Trigonal BaSr2Tl3Sn3H3 from first principles

BaSr2Tl3Sn3H3 was modelled from BaInSnH (P3m1; itself a constructed crystal) by replacing 66.7% of the Ba by Sr in an ordered pattern, then replacing In by Tl.

How was it computed?
The geometry is from r2SCAN (our DFT code, 500 eV cutoff) under symmetry constraints. Single-point runs followed with the hybrid HSE06 (VASP). Values from PBEsol (our DFT code) follow a separate relaxation.

Computing times, on virtual CPUs of a shared AMD EPYC server
Method | k-points | One run
r2SCAN (our DFT code) | 5×5×5 | 97 s on 1 CPU
r2SCAN (VASP) | 5×5×5 | not given
PBEsol (our DFT code) | 5×5×5 | 48 s on 1 CPU
MS0 (VASP) | 5×5×5 | not given
rSCAN (VASP) | 5×5×5 | not given
revM11 (VASP) | 3×3×3 | not given
HSE06 (VASP) | 3×3×3 | not given
One run is the wall time to compute the 12-atom cell from scratch, at fixed geometry with those k-points, plus any analysis of its bands, orbitals and charges, which differs between methods.

Spin-orbit coupling is left out of the properties listed below, though the crystal holds Tl.

Where are the atoms?
The crystal is trigonal (R3). Its primitive cell in extended XYZ format, in Å:
12
Lattice="-2.3733 -4.1106 -5.3813 2.3733 -4.1106 5.3813 -4.7465 0 5.3813" pbc="T T T"
H 0.074 -5.555 0.284
H -4.848 -5.508 0.284
H -2.346 -1.268 0.284
Tl 0.034 -5.538 2.312
Tl -4.813 -5.482 2.312
Tl -2.341 -1.312 2.312
Sn -4.68 -2.736 3.148
Sn -2.41 -6.796 3.148
Sn -0.03 -2.8 3.148
Sr -2.373 -4.111 -5.341
Sr -2.373 -4.111 5.484
Ba -2.373 -4.111 0.051

What does the calculation predict?
Property | Method and value
Band gap (eV) | r2SCAN gives 0.10, HSE06 gives 0.19, PBEsol gives 0.00
Formation energy (eV/atom) | r2SCAN gives −0.373, PBEsol gives −0.338
Volume per atom (Å³) | r2SCAN gives 26.25, PBEsol gives 25.05
Bulk modulus (GPa) | PBEsol gives 36

The r2SCAN gap is so narrow that the bands may be crossed or inverted.

What is known of its stability?
At 0 K, PBEsol finds no imaginary vibration at the zone centre.